Relaxed structures from a DFT study of La in place of Hf paired with a vacancy of O at the 180° domain wall on (010) in polar orthorhombic (Pca21) Hf0.5Zr0.5O2

They can include metastable forms and reference structures, such as a clean host or a free molecule. Learned potentials proposed many of the starting structures, and made any amorphous part.

The defect with the wall at one place (Hf27LaO111Zr28, charge +1), relaxed in r2SCAN+rVV10:
167
Lattice="5.0629 5.2509 0 -5.0629 5.2509 0 0.001 0.0001 35.2089" pbc="T T T"
O -1.275 1.365 0.257
O -3.823 6.496 0.261
O 1.24 6.497 0.259
O -1.275 6.616 0.257
Hf 0.021 2.799 1.18
Zr -2.512 5.064 1.187
Zr 2.55 5.065 1.187
Hf 0.021 8.05 1.181
O 1.908 3.259 2.121
O -0.613 4.558 2.15
O 1.908 8.51 2.121
O -0.613 9.809 2.149
O -0.6 1.932 2.906
O -3.143 5.891 2.93
O 1.92 5.891 2.93
O -0.6 7.182 2.906
Hf 0.047 0.171 3.87
Hf 0.047 5.422 3.87
Zr -2.484 7.699 3.864
Zr 2.579 7.699 3.864
O -1.212 3.866 4.818
O -3.758 4.002 4.814
O 1.305 4.002 4.814
O -1.212 9.117 4.818
O 1.308 1.377 5.249
O -1.208 6.492 5.247
O 3.855 6.492 5.247
O 1.308 6.628 5.249
Hf 0.053 2.8 6.177
Zr -2.479 5.076 6.184
Zr 2.584 5.076 6.184
Hf 0.053 8.05 6.177
O -3.132 3.271 7.133
O 1.93 3.271 7.134
O -0.587 4.561 7.157
O -0.586 9.813 7.157
O -0.587 1.942 7.915
O -3.126 5.891 7.943
O 1.936 5.891 7.943
O -0.588 7.193 7.915
Hf 0.053 0.183 8.867
Hf 0.052 5.434 8.867
Zr -2.481 7.701 8.862
Zr 2.583 7.701 8.861
O 1.279 3.887 9.807
O -1.236 4.001 9.807
O 3.826 4 9.806
O 1.28 9.138 9.805
O -1.208 1.255 10.264
O 1.307 1.381 10.261
O -1.208 6.507 10.264
O 1.307 6.631 10.259
Hf 0.01 2.81 11.162
Zr -2.518 5.08 11.166
Zr 2.544 5.081 11.164
Hf 0.014 8.061 11.159
O -1.87 3.276 12.126
O -1.861 8.533 12.13
O 0.658 4.561 12.162
O 0.654 9.816 12.156
O 0.629 1.946 12.911
O -1.885 5.901 12.934
O 3.177 5.898 12.934
O 0.633 7.2 12.907
Hf -0.019 0.178 13.848
Zr -2.541 7.711 13.838
Zr 2.518 7.708 13.844
Hf -0.01 5.436 13.852
O 1.267 3.87 14.837
O -1.254 4.015 14.817
O 3.796 4.018 14.845
O 1.259 9.125 14.827
O -3.823 6.494 15.237
O 1.245 6.485 15.242
O -1.278 1.393 15.26
O -1.279 6.658 15.256
Hf 0.007 2.793 16.15
Zr -2.546 5.102 16.157
Zr 2.53 5.093 16.184
Hf -0.004 8.065 16.177
O -1.823 3.315 17.137
O 0.677 4.524 17.19
O -4.399 4.568 17.18
O -1.811 8.576 17.246
O 0.637 1.915 17.909
O -1.872 5.927 17.921
O 0.681 7.162 17.86
O 3.193 5.881 17.97
Hf -0.056 5.428 18.808
Zr 2.569 7.746 18.804
Hf -0.018 0.175 18.892
Zr -2.58 7.711 18.897
O 1.266 9.111 19.713
O 1.237 3.891 19.858
O -1.278 4.053 19.855
O 3.757 3.997 20.178
O -3.821 6.48 20.238
O 1.238 6.539 20.167
O -1.288 1.438 20.269
O -1.276 6.7 20.291
Hf 0.145 8.019 21.102
Hf -0.03 2.838 21.233
Zr -2.517 5.107 21.247
Zr 2.385 5.243 21.159
O -4.324 4.497 22.01
O 0.582 4.65 22.17
O -1.859 3.28 22.254
O 0.875 2.099 22.844
O 2.923 5.823 22.955
O -1.913 6.022 22.991
O 0.498 7.284 22.958
La -0.021 0.089 23.93
Hf -0.081 5.397 23.983
Zr 2.437 7.695 24.019
Zr -2.649 7.615 24.246
O -1.359 4.013 24.939
O 1.12 3.853 24.965
O 3.634 3.858 25.012
O 1.249 8.954 25.13
O 1.165 6.417 25.307
O -1.298 6.524 25.442
O 3.659 6.683 25.419
O 1.26 1.335 25.537
Hf -0.105 2.8 26.403
Zr -2.586 5.017 26.442
Zr 2.428 5.074 26.389
Hf -0.089 7.981 26.417
O 0.571 9.789 27.35
O -1.899 3.294 27.383
O 3.131 3.269 27.355
O 0.593 4.546 27.356
O 0.575 1.921 28.102
O -1.91 5.906 28.12
O 3.144 5.9 28.091
O 0.643 7.129 28.066
Hf -0.069 0.156 29.079
Hf -0.064 5.401 29.104
Zr -2.607 7.697 29.09
Zr 2.478 7.68 29.109
O 1.187 3.851 30.028
O -1.325 3.999 30.033
O 3.733 4.002 30.024
O 1.189 9.092 30.015
O -3.867 6.472 30.444
O 1.198 6.475 30.444
O -1.314 6.623 30.444
O 3.744 6.615 30.449
Hf -0.063 2.784 31.412
Zr -2.598 5.067 31.417
Zr 2.47 5.062 31.422
Hf -0.064 8.04 31.407
O -1.934 3.255 32.34
O 3.131 3.256 32.341
O 0.588 4.547 32.367
O 0.586 9.801 32.364
O 0.609 1.923 33.118
O -1.914 5.882 33.145
O 3.15 5.882 33.148
O 0.609 7.174 33.115
Hf -0.028 0.17 34.099
Hf -0.029 5.422 34.098
Zr -2.558 7.688 34.096
Zr 2.504 7.689 34.095
O -1.247 3.869 35.01
O -3.794 3.991 35.011
O 1.269 3.991 35.012
O -1.247 9.12 35.01

The defect with the wall at one place (Hf27LaO111Zr28, charge +1), relaxed in r2SCAN+rVV10:
167
Lattice="5.0629 5.2509 0 -5.0629 5.2509 0 0.001 0.0001 35.2089" pbc="T T T"
O -1.225 1.392 0.206
O -3.774 6.519 0.215
O 1.289 6.518 0.213
O -1.224 6.644 0.209
Hf 0.07 2.824 1.105
Zr -2.462 5.094 1.116
Zr 2.601 5.095 1.112
Hf 0.072 8.074 1.109
O -3.114 3.295 2.079
O 1.941 3.301 2.084
O -0.573 4.578 2.112
O -0.576 9.827 2.11
O -0.549 1.964 2.85
O -3.088 5.918 2.883
O 1.97 5.921 2.882
O -0.545 7.215 2.859
Hf 0.102 0.201 3.796
Hf 0.111 5.45 3.796
Zr -2.429 7.736 3.788
Zr 2.637 7.73 3.791
O -1.162 3.888 4.791
O -3.718 4.04 4.781
O 1.359 4.056 4.806
O -1.178 9.141 4.787
O -1.15 1.25 5.178
O 1.369 1.443 5.194
O -1.142 6.51 5.194
O 1.375 6.682 5.212
Hf 0.092 2.832 6.125
Zr -2.429 5.13 6.111
Zr 2.628 5.134 6.138
Hf 0.082 8.072 6.109
O -3.197 3.368 7.143
O -0.628 9.786 7.149
O 1.861 3.383 7.213
O -0.616 4.559 7.194
O -0.631 1.925 7.781
O -3.087 5.977 7.821
O 1.94 5.937 7.92
O -0.555 7.18 7.863
Hf 0.173 0.197 8.754
Zr -2.433 2.541 8.772
Hf 0.143 5.44 8.846
Zr -2.353 7.795 8.813
O -1.141 3.86 9.822
O -1.089 9.182 9.836
O -3.655 4.154 9.906
O -1.107 1.246 10.085
O 1.365 1.545 10.052
O 1.378 4.133 10.157
O -1.128 6.489 10.226
O 1.379 6.832 10.216
Hf 0.013 2.717 11.114
Zr -2.394 5.169 11.226
Zr 2.685 5.354 11.21
Hf 0.026 8.058 11.232
O -0.676 4.386 12.263
O -3.486 3.655 12.407
O 3.609 3.965 12.388
O -1.057 1.752 12.542
O -3.3 6.62 12.51
O 1.759 5.946 12.882
O -0.589 6.977 12.887
La -4.925 5.288 13.801
Hf 0.105 5.314 13.971
Zr -2.243 7.685 14.014
Zr 2.576 7.658 14.005
O 1.473 3.957 14.795
O -1.071 3.753 14.882
O -3.561 3.896 15.067
O -1.096 8.949 15.13
O -1.216 1.269 15.336
O -1.134 6.382 15.274
O 1.343 6.545 15.326
O -3.594 6.619 15.315
Hf 0.149 2.706 16.297
Zr 2.681 5.025 16.346
Zr -2.369 5.033 16.375
Hf 0.196 7.975 16.412
O 1.951 3.262 17.279
O -0.517 4.492 17.268
O -3.086 3.26 17.372
O -0.544 9.757 17.352
O -0.549 1.87 18.004
O -3.108 5.887 18.038
O 1.948 5.891 18.022
O -0.602 7.083 18.007
Hf -4.931 5.381 19.043
Hf 0.127 5.364 19.024
Zr -2.419 7.676 19.022
Zr 2.674 7.656 19.056
O -1.116 3.82 19.966
O -3.668 3.985 19.987
O 1.396 3.981 19.969
O -1.126 9.061 19.975
O -1.125 1.194 20.394
O -1.131 6.446 20.376
O -3.674 6.611 20.388
O 1.38 6.59 20.383
Hf 0.131 8.012 21.349
Hf 0.135 2.767 21.358
Zr 2.663 5.039 21.367
Zr -2.397 5.051 21.364
O -3.059 3.234 22.286
O 1.995 3.24 22.291
O -0.517 4.531 22.311
O -0.521 9.776 22.315
O -0.54 1.905 23.063
O -3.082 5.867 23.09
O 1.983 5.866 23.091
O -0.545 7.154 23.06
Hf 0.099 0.154 24.043
Hf 0.1 5.407 24.043
Zr -2.433 7.673 24.044
Zr 2.63 7.675 24.04
O 1.32 3.857 24.959
O -1.197 3.979 24.957
O 1.32 9.109 24.958
O -1.197 9.229 24.959
O -1.168 1.233 25.416
O -1.168 6.485 25.416
O -3.717 6.603 25.412
O 1.346 6.604 25.411
Hf 0.052 2.789 26.334
Zr -2.478 5.055 26.343
Zr 2.585 5.056 26.343
Hf 0.052 8.041 26.335
O -1.833 3.252 27.278
O -4.376 4.55 27.306
O 0.686 4.55 27.306
O -1.833 8.504 27.279
O 0.676 1.927 28.061
O -1.846 5.885 28.087
O 3.217 5.885 28.087
O 0.676 7.178 28.062
Hf 0.029 0.168 29.025
Hf 0.029 5.419 29.025
Zr -2.503 7.696 29.02
Zr 2.56 7.696 29.02
O 1.29 3.865 29.975
O -1.228 4.001 29.972
O 3.835 4.001 29.972
O 1.29 9.116 29.975
O -1.231 1.377 30.405
O -3.779 6.491 30.404
O 1.284 6.491 30.404
O -1.231 6.628 30.405
Hf 0.025 2.801 31.333
Zr -2.505 5.079 31.341
Zr 2.558 5.079 31.341
Hf 0.025 8.053 31.332
O -1.849 3.276 32.291
O -4.397 4.565 32.315
O 0.665 4.565 32.315
O -1.849 8.527 32.292
O 0.67 1.948 33.072
O -1.856 5.898 33.101
O 3.207 5.898 33.1
O 0.669 7.199 33.072
Hf 0.03 0.192 34.022
Hf 0.03 5.443 34.022
Zr -2.5 7.71 34.019
Zr 2.562 7.71 34.018
O -1.197 3.899 34.965
O -3.743 4.012 34.965
O 1.321 4.012 34.964
O -1.197 9.149 34.966

The defect with the wall at one place (Hf27LaO111Zr28, charge +1), relaxed in r2SCAN+rVV10:
167
Lattice="5.0629 5.2509 0 -5.0629 5.2509 0 0.001 0.0001 35.2089" pbc="T T T"
O -1.27 1.373 0.234
O -3.818 6.501 0.237
O 1.245 6.501 0.237
O -1.27 6.625 0.234
Hf 0.028 2.805 1.145
Hf 0.027 8.056 1.145
Zr -2.506 5.072 1.151
Zr 2.557 5.072 1.151
O -3.15 3.268 2.099
O 1.913 3.268 2.099
O -0.608 4.562 2.127
O -0.607 9.814 2.127
O -0.588 1.94 2.883
O -3.131 5.896 2.908
O 1.932 5.896 2.908
O -0.589 7.191 2.883
Hf 0.059 0.178 3.835
Hf 0.058 5.429 3.834
Zr -2.473 7.705 3.828
Zr 2.591 7.706 3.827
O -1.205 3.873 4.796
O -3.751 4.009 4.794
O 1.311 4.008 4.791
O -1.205 9.124 4.796
O -1.193 1.246 5.226
O 1.322 1.385 5.227
O -1.193 6.498 5.224
O 1.322 6.636 5.225
Hf 0.062 2.806 6.144
Zr 2.592 5.084 6.146
Hf 0.064 8.056 6.141
Zr -2.467 5.084 6.15
O -3.124 3.28 7.112
O 1.938 3.28 7.109
O -0.573 4.568 7.135
O -0.583 9.812 7.142
O -0.572 1.949 7.897
O -3.115 5.896 7.92
O 1.952 5.897 7.918
O -0.572 7.201 7.893
Hf 0.062 0.185 8.833
Hf 0.07 5.444 8.837
Zr -2.462 7.71 8.82
Zr 2.595 7.706 8.827
O 1.303 3.896 9.789
O -1.218 4.008 9.776
O 3.833 4.004 9.801
O 1.294 9.148 9.781
O 1.325 1.393 10.23
O -1.194 6.518 10.245
O 1.326 6.639 10.236
O -1.192 1.257 10.251
Hf 0.032 2.809 11.114
Zr -2.517 5.099 11.119
Zr 2.562 5.086 11.147
Hf 0.026 8.075 11.139
O -1.838 3.292 12.074
O -4.408 4.591 12.124
O 0.667 4.55 12.133
O -1.827 8.557 12.181
O 0.619 1.938 12.894
O -1.887 5.914 12.905
O 0.658 7.186 12.851
O 3.178 5.865 12.955
Hf -0.047 5.435 13.774
Zr 2.579 7.745 13.767
Hf -0.009 0.184 13.855
Zr -2.57 7.71 13.861
O 1.279 9.122 14.668
O 1.247 3.899 14.813
O -1.267 4.047 14.81
O 3.766 3.992 15.129
O 1.254 6.545 15.134
O -1.275 1.435 15.236
O -3.808 6.49 15.204
O -1.264 6.697 15.258
Zr 2.397 5.242 16.116
Hf 0.156 8.023 16.06
Hf -0.02 2.841 16.192
Zr -2.507 5.106 16.205
O -4.322 4.505 16.963
O 0.585 4.654 17.125
O -1.857 3.279 17.21
O 0.873 2.103 17.809
O 2.922 5.82 17.916
O 0.497 7.289 17.919
O -1.913 6.021 17.953
La -0.017 0.088 18.889
Hf -0.077 5.397 18.941
Zr 2.441 7.694 18.978
Zr -2.646 7.615 19.206
O 1.123 3.853 19.924
O -1.355 4.013 19.897
O 3.638 3.858 19.973
O 1.253 8.954 20.089
O 1.168 6.417 20.265
O -1.294 6.523 20.402
O 3.663 6.682 20.378
O 1.263 1.334 20.496
Zr 2.431 5.074 21.348
Hf -0.102 2.799 21.362
Zr -2.583 5.017 21.401
Hf -0.086 7.98 21.375
O -1.894 3.294 22.343
O 3.136 3.269 22.316
O 0.597 4.543 22.317
O 0.576 9.786 22.311
O 3.146 5.901 23.048
O 0.645 7.126 23.023
O 0.578 1.919 23.059
O -1.908 5.906 23.077
Hf -0.071 0.153 24.037
Zr -2.609 7.697 24.048
Hf -0.066 5.399 24.062
Zr 2.476 7.681 24.067
O 1.183 3.846 24.993
O -1.328 4.003 24.999
O 3.73 4.006 24.99
O 1.186 9.087 24.98
O -1.321 1.37 25.404
O -3.869 6.464 25.399
O 1.197 6.467 25.399
O -1.316 6.629 25.399
Hf -0.063 2.779 26.375
Zr -2.598 5.071 26.38
Zr 2.47 5.065 26.385
Hf -0.064 8.035 26.37
O -1.91 3.269 27.323
O 3.155 3.271 27.324
O 0.612 9.783 27.348
O 0.613 4.529 27.352
O 0.625 1.903 28.061
O -1.897 5.901 28.085
O 3.168 5.901 28.088
O 0.624 7.154 28.057
Hf -0.047 0.159 29.062
Hf -0.048 5.411 29.061
Zr -2.579 7.695 29.058
Zr 2.483 7.696 29.056
O 1.21 3.851 30.004
O -1.307 4.003 30.001
O 3.756 4.002 30.001
O 1.21 9.102 30.003
O -1.304 1.375 30.424
O -3.851 6.479 30.422
O 1.211 6.48 30.421
O -1.304 6.626 30.424
Hf -0.048 2.791 31.374
Zr -2.578 5.07 31.382
Zr 2.484 5.071 31.382
Hf -0.047 8.042 31.374
O -1.917 3.264 32.318
O 3.146 3.265 32.318
O 0.601 4.554 32.342
O 0.601 9.805 32.342
O 0.617 1.932 33.095
O -1.906 5.887 33.123
O 3.156 5.887 33.123
O 0.617 7.183 33.094
Hf -0.021 0.177 34.063
Hf -0.021 5.428 34.063
Zr -2.551 7.695 34.059
Zr 2.512 7.694 34.059
O -1.242 3.878 34.988
O -3.789 3.996 34.989
O 1.274 3.996 34.989
O -1.242 9.129 34.988

The defect with the wall at one place (Hf27LaO111Zr28, charge +1), relaxed in r2SCAN+rVV10:
167
Lattice="5.0629 5.2509 0 -5.0629 5.2509 0 0.001 0.0001 35.2089" pbc="T T T"
O -1.277 1.376 0.234
O -3.825 6.504 0.237
O 1.238 6.504 0.237
O -1.277 6.627 0.233
Hf 0.019 2.808 1.145
Hf 0.019 8.059 1.145
Zr -2.514 5.076 1.15
Zr 2.549 5.075 1.151
O 1.902 3.272 2.1
O -0.619 4.564 2.128
O 1.901 8.524 2.101
O -0.62 9.815 2.129
O -0.601 1.942 2.881
O -3.143 5.898 2.906
O 1.92 5.898 2.906
O -0.6 7.194 2.881
Hf 0.048 0.181 3.834
Hf 0.047 5.431 3.833
Zr -2.484 7.709 3.827
Zr 2.579 7.708 3.826
O -1.218 3.871 4.799
O -3.764 4.016 4.801
O 1.299 4.015 4.797
O -1.217 9.123 4.802
O 1.31 1.395 5.222
O -1.206 6.495 5.22
O 3.857 6.492 5.221
O 1.31 6.647 5.221
Hf 0.044 2.805 6.146
Zr 2.574 5.091 6.149
Hf 0.047 8.056 6.144
Zr -2.484 5.091 6.152
O -3.17 3.302 7.139
O 1.891 3.301 7.135
O -0.62 4.554 7.154
O -0.635 9.794 7.169
O -0.614 1.936 7.875
O -3.151 5.924 7.897
O 1.915 5.919 7.899
O -0.608 7.186 7.875
Hf 0.059 0.186 8.831
Hf 0.066 5.433 8.834
Zr -2.459 7.723 8.822
Zr 2.589 7.716 8.832
O -1.202 3.879 9.804
O -3.761 4.033 9.808
O 1.319 4.026 9.815
O -1.195 9.124 9.85
O -1.179 1.237 10.244
O 1.336 1.407 10.222
O -1.179 6.499 10.235
O 1.327 6.649 10.232
Hf 0.075 2.807 11.136
Zr -2.472 5.105 11.138
Zr 2.597 5.085 11.172
Hf 0.066 8.055 11.162
O -3.109 3.281 12.069
O 1.911 3.295 12.15
O -0.617 4.551 12.157
O -0.638 9.766 12.281
O -0.54 1.94 12.889
O -3.128 5.919 12.92
O 1.932 5.912 12.916
O -0.594 7.199 12.915
Zr -2.396 2.49 13.752
Hf 0.039 5.425 13.82
Hf 0.117 0.197 13.899
Zr -2.461 7.721 13.862
O 1.311 9.127 14.654
O 1.279 3.928 14.802
O -1.23 4.007 14.807
O 1.364 1.423 15.244
O 3.756 3.896 15.186
O 1.373 6.678 15.165
O -1.172 1.26 15.25
O -1.147 6.516 15.28
Zr 2.422 5.239 16.12
Hf 0.182 8.023 16.082
Hf 0.021 2.835 16.188
Zr -2.454 5.081 16.212
O -4.322 4.554 16.915
O 0.566 4.67 17.107
O -1.869 3.241 17.185
O 0.852 2.129 17.852
O 2.9 5.791 17.944
O -1.919 6.009 17.967
O 0.485 7.321 17.952
La 0.001 0.08 18.88
Hf -0.059 5.401 18.948
Zr 2.46 7.686 18.99
Zr -2.634 7.616 19.212
O 1.144 3.863 19.933
O -1.334 4.007 19.889
O 3.658 3.855 19.98
O 1.275 8.958 20.091
O 1.185 6.424 20.276
O -1.278 6.519 20.406
O 3.684 6.675 20.38
O 1.278 1.332 20.501
Hf -0.085 2.798 21.364
Zr -2.567 5.017 21.402
Zr 2.45 5.072 21.35
Hf -0.069 7.983 21.377
O -1.881 3.291 22.34
O 3.149 3.268 22.32
O 0.61 4.544 22.32
O 0.59 9.787 22.314
O 0.654 7.128 23.028
O 0.588 1.919 23.062
O -1.899 5.904 23.081
O 3.157 5.901 23.052
Hf -0.06 0.154 24.04
Hf -0.055 5.399 24.064
Zr -2.598 7.697 24.051
Zr 2.486 7.682 24.068
O 1.192 3.847 24.995
O -1.32 4.003 24.999
O 3.74 4.007 24.992
O 1.196 9.088 24.983
O -1.312 1.37 25.407
O -3.86 6.466 25.402
O 1.206 6.469 25.402
O -1.307 6.629 25.402
Hf -0.055 2.781 26.376
Zr -2.59 5.071 26.381
Zr 2.478 5.066 26.387
Hf -0.056 8.037 26.371
O -1.904 3.27 27.324
O -1.903 8.523 27.325
O 0.617 9.784 27.349
O 0.618 4.531 27.352
O 0.628 1.904 28.063
O -1.894 5.903 28.087
O 3.171 5.903 28.09
O 0.627 7.155 28.059
Hf -0.044 0.161 29.063
Hf -0.045 5.413 29.062
Zr -2.577 7.697 29.059
Zr 2.485 7.698 29.057
O 1.211 3.853 30.005
O -1.306 4.004 30.001
O 3.757 4.004 30.002
O 1.211 9.104 30.004
O -1.303 1.376 30.425
O -3.85 6.482 30.423
O 1.212 6.482 30.422
O -1.303 6.627 30.425
Hf -0.048 2.794 31.374
Zr -2.578 5.072 31.382
Zr 2.484 5.073 31.382
Hf -0.048 8.045 31.374
O -1.919 3.266 32.318
O 3.144 3.266 32.318
O 0.598 4.557 32.342
O 0.599 9.808 32.342
O 0.612 1.934 33.095
O -1.911 5.89 33.124
O 3.152 5.889 33.124
O 0.613 7.185 33.095
Hf -0.027 0.179 34.062
Hf -0.027 5.43 34.063
Zr -2.557 7.697 34.058
Zr 2.506 7.697 34.058
O -1.249 3.881 34.988
O -3.795 3.999 34.989
O 1.267 3.999 34.989
O -1.249 9.132 34.988

The defect with the wall at one place (Hf27LaO111Zr28, charge +1), relaxed in r2SCAN+rVV10:
167
Lattice="5.0629 5.2509 0 -5.0629 5.2509 0 0.001 0.0001 35.2089" pbc="T T T"
O -1.209 1.372 0.229
O -3.758 6.501 0.235
O 1.304 6.501 0.235
O -1.209 6.623 0.229
Hf 0.083 2.806 1.139
Zr -2.449 5.076 1.147
Zr 2.613 5.076 1.148
Hf 0.083 8.057 1.139
O -3.103 3.277 2.098
O 1.96 3.276 2.099
O -0.559 4.565 2.126
O -0.559 9.816 2.126
O -0.545 1.95 2.878
O -3.086 5.903 2.905
O 1.976 5.903 2.904
O -0.546 7.201 2.878
Hf 0.1 0.189 3.827
Hf 0.099 5.44 3.827
Zr -2.431 7.716 3.824
Zr 2.631 7.716 3.823
O -1.171 3.884 4.799
O -3.716 4.027 4.796
O 1.348 4.027 4.796
O -1.171 9.134 4.801
O -1.157 1.252 5.215
O 1.358 1.41 5.22
O -1.156 6.503 5.218
O 1.358 6.66 5.219
Hf 0.087 2.818 6.138
Zr -2.443 5.106 6.149
Zr 2.62 5.108 6.146
Hf 0.09 8.068 6.141
O -3.135 3.321 7.135
O 1.919 3.327 7.14
O -0.592 4.562 7.166
O -0.594 9.812 7.164
O -0.578 1.953 7.863
O -3.116 5.939 7.897
O 1.943 5.942 7.896
O -0.575 7.204 7.872
Hf 0.095 0.205 8.827
Hf 0.104 5.454 8.827
Zr -2.436 7.746 8.819
Zr 2.631 7.741 8.823
O -1.17 3.892 9.83
O -3.725 4.053 9.818
O 1.353 4.069 9.844
O -1.185 9.143 9.824
O -1.154 1.255 10.208
O 1.365 1.454 10.226
O -1.146 6.514 10.225
O 1.37 6.694 10.242
Zr -2.436 5.14 11.146
Hf 0.075 8.08 11.143
Hf 0.085 2.84 11.158
Zr 2.621 5.144 11.171
O -3.202 3.376 12.173
O 1.858 3.39 12.245
O -0.621 4.573 12.224
O -0.63 9.801 12.176
O -0.643 1.938 12.814
O -3.096 5.984 12.864
O -0.569 7.196 12.901
O 1.925 5.947 12.953
Hf 0.154 0.211 13.787
Zr -2.455 2.547 13.804
Hf 0.123 5.458 13.877
Zr -2.377 7.803 13.853
O -1.164 3.878 14.842
O -3.681 4.15 14.93
O -1.111 9.204 14.855
O -1.13 1.264 15.115
O 1.345 1.546 15.104
O 1.362 4.133 15.172
O -1.143 6.513 15.27
O 1.363 6.833 15.258
Hf -0.016 2.743 16.139
Zr -2.413 5.172 16.249
Zr 2.668 5.354 16.227
Hf 0.011 8.079 16.257
O -0.682 4.42 17.27
O -3.488 3.676 17.431
O 3.601 3.967 17.391
O -1.053 1.769 17.578
O -3.26 6.612 17.564
O 1.766 5.906 17.934
O -0.551 7.03 17.962
La -4.932 5.296 18.822
Hf 0.055 5.336 19.012
Zr 2.52 7.616 19.032
Zr -2.275 7.71 19.049
O 1.306 3.793 19.769
O -1.235 3.944 19.914
O 1.367 8.944 20.116
O -1.217 9.158 20.118
O -1.248 1.329 20.348
O -1.172 6.465 20.352
O 1.301 6.475 20.364
O -3.625 6.579 20.362
Hf 0.076 2.72 21.295
Zr -2.473 5 21.383
Zr 2.587 5.044 21.38
Hf 0.053 7.969 21.417
O -1.743 3.236 22.323
O 0.727 4.49 22.252
O -4.325 4.486 22.357
O -1.8 8.482 22.358
O 0.729 1.858 23.018
O -1.759 5.868 23.059
O 3.283 5.863 23.058
O 0.769 7.088 23.059
Hf 0.065 5.353 24.038
Zr 2.606 7.668 24.049
Hf 0.059 0.124 24.056
Zr -2.481 7.65 24.055
O 1.303 3.81 24.977
O -1.206 3.976 24.998
O 1.313 9.056 24.994
O -1.207 9.226 24.998
O -1.198 1.35 25.399
O -3.75 6.435 25.403
O 1.318 6.428 25.401
O -1.19 6.584 25.395
Hf 0.053 2.757 26.372
Zr -2.477 5.037 26.381
Zr 2.586 5.04 26.378
Hf 0.054 7.999 26.363
O -1.793 3.244 27.326
O 0.725 4.503 27.349
O -1.8 8.488 27.319
O -4.339 4.502 27.351
O 0.729 1.877 28.059
O -1.794 5.878 28.087
O 3.271 5.879 28.084
O 0.729 7.128 28.059
Hf 0.052 0.137 29.055
Hf 0.051 5.389 29.056
Zr -2.482 7.676 29.052
Zr 2.58 7.675 29.054
O 1.304 3.833 30.003
O -1.215 3.985 29.999
O 1.304 9.083 30.004
O -1.215 9.236 29.997
O -1.213 1.357 30.422
O -3.76 6.463 30.421
O 1.302 6.463 30.421
O -1.212 6.608 30.422
Hf 0.039 2.778 31.366
Zr -2.491 5.056 31.377
Zr 2.572 5.056 31.377
Hf 0.039 8.029 31.367
O -1.835 3.252 32.315
O 0.679 4.545 32.339
O -1.835 8.503 32.315
O 0.679 9.796 32.339
O 0.689 1.924 33.093
O -1.837 5.879 33.121
O 3.226 5.879 33.121
O 0.69 7.175 33.093
Hf 0.045 0.171 34.055
Hf 0.045 5.422 34.055
Zr -2.486 7.691 34.053
Zr 2.578 7.691 34.053
O -1.182 3.878 34.987
O -3.727 3.994 34.986
O 1.336 3.993 34.986
O -1.182 9.129 34.986
